Relaxed structures from a DFT study of interstitial O next to interstitial O in SiO2 (P3221)

They can include metastable forms, forms that only their symmetry keeps from distorting, and reference structures, such as a clean host or a free molecule. Many lattices were held, and may come from another functional. Learned potentials proposed many of the starting structures, and made any amorphous part.

A supercell with the defect (50 O and 24 Si atoms, net moment 2 μB), relaxed in r2SCAN:
74
Lattice="0 -8.5203 -5.416 0 8.5203 -5.416 9.8384 0 -5.416" pbc="T T T"
O 8.156 0.658 -13.815
O 8.911 3.149 -13.455
O 6.341 -1.157 -13.215
Si 9.675 -4.271 -12.611
Si 7.284 0.012 -12.617
Si 9.706 4.267 -12.605
O 8.764 -3.124 -11.947
O 6.336 1.123 -11.937
O 8.65 5.311 -11.949
O 8.279 -0.589 -11.486
O 3.392 -0.637 -11.41
O 5.534 3.578 -11.438
Si 3.735 -2.077 -10.783
Si 8.766 -1.976 -10.817
Si 6.143 2.238 -10.789
Si 8.495 6.436 -10.788
O 7.751 -6.06 -10.316
O 5.214 -1.979 -10.177
O 2.739 2.538 -10.076
O 7.574 2.601 -10.139
O 0.31 1.593 -9.848
O 2.642 -2.451 -9.666
O 5.26 -6.369 -9.638
O 7.745 -2.4 -9.637
O 5.163 1.678 -9.629
O 7.552 5.875 -9.613
Si 8.744 -6.55 -9.133
Si 1.178 -2.25 -9.031
Si 6.265 -2.315 -9.011
Si 8.522 2.034 -8.964
Si 6.127 6.298 -8.992
Si 3.725 1.944 -8.947
O 5.454 4.946 -8.455
O 0.72 -3.661 -8.4
O 5.927 -3.741 -8.333
O 3.15 0.568 -8.334
O 7.821 0.755 -8.285
O 3.707 -5.152 -7.947
O 6.125 -1.151 -7.897
O 9.354 -1.137 -7.946
O 1.243 -1.153 -7.846
O 8.696 3.129 -7.8
O 3.831 3.012 -7.742
Si 4.811 -4.207 -7.257
O 9.804 -0.348 -7.153
Si 2.185 -0.026 -7.178
Si 4.708 4.253 -7.217
Si 6.955 -0.005 -7.14
O 1.719 -7.305 -6.686
O 4.035 -2.901 -6.748
O 1.232 1.117 -6.555
O 6.029 1.124 -6.467
O 3.711 5.295 -6.501
O 5.853 3.749 -6.194
O 0.805 -4.914 -6.073
O 3.078 -0.62 -5.967
O 0.691 3.59 -5.97
O 7.772 -0.734 -5.928
Si 1.387 -6.293 -5.47
Si 3.777 -1.982 -5.461
Si 6.243 2.372 -5.456
Si 1.166 2.18 -5.339
O 0.419 -1.826 -4.794
O 0.124 6.749 -4.754
O 5.155 -1.599 -4.71
O 2.627 2.333 -4.675
O 2.806 -2.82 -4.472
O 0.122 1.673 -4.203
Si 1.497 -2.313 -3.677
Si 3.797 2.152 -3.586
O 0.901 -3.503 -2.767
O 2.021 -1.092 -2.762
O 3.745 0.753 -2.809
Si 2.685 0.045 -1.846

A supercell with the defect (50 O and 24 Si atoms, net moment 2 μB), relaxed in HSE06:
74
Lattice="0 -8.5203 -5.416 0 8.5203 -5.416 9.8384 0 -5.416" pbc="T T T"
O 8.178 0.677 -13.796
O 8.936 3.169 -13.481
O 6.367 -1.147 -13.237
Si 9.682 -4.275 -12.611
Si 7.303 0.009 -12.617
Si 9.721 4.273 -12.611
O 8.661 5.303 -11.951
O 8.775 -3.145 -11.922
O 6.354 1.106 -11.928
O 8.288 -0.609 -11.496
O 3.437 -0.67 -11.448
O 5.523 3.548 -11.447
Si 3.731 -2.099 -10.783
Si 8.766 -1.987 -10.808
Si 6.133 2.219 -10.789
Si 8.479 6.42 -10.794
O 7.741 -6.068 -10.303
O 5.199 -2.014 -10.159
O 7.544 2.6 -10.12
O 2.725 2.556 -10.05
O 0.303 1.594 -9.864
O 5.233 -6.337 -9.67
O 2.612 -2.426 -9.684
O 7.737 -2.391 -9.634
O 5.14 1.655 -9.649
O 7.519 5.853 -9.64
Si 8.751 -6.543 -9.136
Si 6.262 -2.318 -9.003
Si 1.159 -2.238 -9.031
Si 8.509 2.038 -8.962
Si 6.115 6.308 -9
Si 3.72 1.941 -8.946
O 0.716 -3.646 -8.393
O 5.425 4.976 -8.447
O 5.947 -3.736 -8.307
O 3.134 0.573 -8.336
O 7.822 0.76 -8.273
O 3.71 -5.13 -7.963
O 1.232 -1.142 -7.852
O 6.118 -1.139 -7.912
O 9.385 -1.106 -7.913
O 8.702 3.135 -7.809
O 3.859 2.997 -7.74
Si 4.818 -4.209 -7.253
Si 2.177 -0.025 -7.182
Si 4.72 4.244 -7.215
O 9.814 -0.318 -7.135
Si 6.953 -0.01 -7.142
O 1.761 -7.321 -6.656
O 4.052 -2.907 -6.734
O 1.232 1.112 -6.547
O 6.035 1.111 -6.456
O 3.711 5.245 -6.465
O 5.891 3.739 -6.229
O 0.819 -4.934 -6.095
O 3.074 -0.629 -5.986
O 0.693 3.582 -5.981
O 7.762 -0.756 -5.943
Si 1.395 -6.298 -5.466
Si 3.774 -1.979 -5.462
Si 6.245 2.37 -5.465
Si 1.153 2.177 -5.34
O 0.409 -1.825 -4.776
O 5.138 -1.58 -4.703
O 2.599 2.333 -4.657
O 0.089 6.749 -4.737
O 2.796 -2.809 -4.48
O 0.096 1.677 -4.219
Si 1.5 -2.299 -3.673
Si 3.788 2.169 -3.592
O 2.032 -1.07 -2.778
O 3.759 0.774 -2.81
O 0.922 -3.481 -2.748
Si 2.714 0.044 -1.852

A supercell with the defect (50 O and 24 Si atoms, net moment 2 μB), relaxed in PBEsol:
74
Lattice="0 -8.5203 -5.416 0 8.5203 -5.416 9.8384 0 -5.416" pbc="T T T"
O 8.09 0.667 -13.854
O 8.913 3.145 -13.43
O 6.325 -1.191 -13.175
Si 9.647 -4.278 -12.593
Si 7.252 0.022 -12.624
Si 9.723 4.279 -12.603
O 8.721 -3.095 -11.997
O 6.284 1.124 -11.944
O 8.657 5.318 -11.942
O 8.292 -0.534 -11.501
O 3.261 -0.624 -11.382
O 5.56 3.61 -11.436
Si 8.757 -1.948 -10.856
Si 3.698 -2.061 -10.783
Si 6.148 2.249 -10.787
Si 8.5 6.434 -10.761
O 7.777 -5.994 -10.337
O 5.197 -1.929 -10.206
O 7.608 2.567 -10.161
O 2.747 2.481 -10.145
O 0.307 1.552 -9.816
O 7.744 -2.368 -9.662
O 5.315 -6.42 -9.602
O 2.655 -2.485 -9.628
O 5.184 1.701 -9.599
O 7.537 5.838 -9.608
Si 8.732 -6.538 -9.133
Si 1.191 -2.284 -8.976
Si 6.258 -2.281 -9.037
Si 3.71 1.933 -8.961
Si 8.561 2.023 -8.968
Si 6.115 6.28 -8.977
O 5.428 4.913 -8.469
O 0.759 -3.719 -8.365
O 5.955 -3.729 -8.367
O 3.155 0.538 -8.35
O 7.93 0.707 -8.272
O 3.716 -5.108 -7.965
O 9.406 -1.165 -7.988
O 6.127 -1.123 -7.906
O 1.25 -1.187 -7.782
O 8.656 3.13 -7.795
O 3.757 3.014 -7.749
Si 4.839 -4.176 -7.27
Si 2.193 -0.024 -7.164
Si 4.655 4.252 -7.219
Si 6.994 0.001 -7.14
O 1.581 -7.306 -6.755
O 4.074 -2.848 -6.78
O 1.232 1.141 -6.576
O 6.064 1.163 -6.506
O 3.66 5.326 -6.528
O 5.786 3.77 -6.159
O 0.741 -4.908 -6.006
O 0.74 3.629 -5.966
O 7.773 -0.723 -5.895
O 3.093 -0.582 -5.932
Si 1.343 -6.318 -5.48
Si 3.787 -1.969 -5.461
Si 6.253 2.39 -5.455
Si 1.21 2.204 -5.347
O 0.426 -1.822 -4.855
O 5.153 -1.571 -4.685
O 2.693 2.334 -4.708
O 0.108 6.734 -4.664
O 2.804 -2.865 -4.519
O 0.184 1.7 -4.186
Si 1.498 -2.312 -3.728
Si 3.832 2.161 -3.572
O 2.06 -1.051 -2.881
O 0.909 -3.491 -2.787
O 3.758 0.796 -2.727
Si 2.621 0.063 -1.863
O 0.063 -0.715 -1.558

A supercell with the defect (50 O and 24 Si atoms, net moment 2 μB), relaxed in RPBE:
74
Lattice="0 -8.5203 -5.416 0 8.5203 -5.416 9.8384 0 -5.416" pbc="T T T"
O 8.168 0.55 -13.751
O 8.673 3.101 -13.278
O 6.29 -1.202 -13.145
Si 9.711 -4.248 -12.655
Si 9.616 4.266 -12.644
Si 7.239 -0.022 -12.539
O 8.846 -3.039 -12.01
O 6.265 1.148 -11.966
O 8.654 5.408 -11.984
O 3.528 -0.547 -11.375
O 5.453 3.637 -11.413
O 8.201 -0.574 -11.33
Si 3.869 -2.016 -10.773
Si 8.809 -1.989 -10.78
Si 6.106 2.283 -10.812
Si 8.632 6.56 -10.816
O 7.707 -6.129 -10.248
O 5.363 -1.871 -10.173
O 7.562 2.727 -10.245
O 2.757 2.518 -10.135
O 7.825 -2.6 -9.621
O 2.796 -2.443 -9.629
O 0.312 1.691 -9.633
O 5.19 1.692 -9.602
O 7.685 6.025 -9.606
O 5.213 -6.544 -9.514
Si 8.67 -6.579 -9.013
Si 6.342 -2.378 -8.987
Si 1.294 -2.25 -9.041
Si 3.726 1.963 -8.952
Si 8.464 2.164 -9.021
Si 6.206 6.277 -8.981
O 0.807 -3.689 -8.452
O 5.831 -3.807 -8.394
O 7.673 0.905 -8.359
O 5.641 4.853 -8.442
O 3.181 0.572 -8.31
O 9.252 -1.101 -8.052
O 3.609 -5.24 -7.88
O 6.289 -1.258 -7.801
O 1.283 -1.175 -7.814
O 3.793 3.074 -7.764
O 8.611 3.241 -7.825
Si 4.715 -4.214 -7.272
Si 4.772 4.243 -7.208
Si 2.201 -0.01 -7.144
Si 7.023 0.028 -7.139
O 3.946 -2.872 -6.79
O 1.197 1.132 -6.559
O 1.486 -7.547 -6.481
O 3.832 5.369 -6.521
O 5.969 1.019 -6.4
O 0.795 -4.98 -6.117
O 5.807 3.666 -6.093
O 8.041 -0.532 -5.963
O 0.743 3.701 -6.048
O 3.103 -0.57 -5.898
Si 1.323 -6.34 -5.396
Si 3.796 -1.974 -5.446
Si 1.172 2.279 -5.398
Si 6.177 2.266 -5.363
O 0.495 -1.783 -4.794
O 2.664 2.461 -4.783
O 0.303 6.795 -4.821
O 5.224 -1.648 -4.729
O 2.866 -2.823 -4.403
O 0.103 1.866 -4.24
Si 1.491 -2.419 -3.638
Si 3.687 2.097 -3.58
O 0.755 -3.717 -3.004
O 3.338 0.659 -2.933
O 0.012 -0.044 -2.744
O 1.933 -1.438 -2.404
Si 2.539 -0.08 -1.74
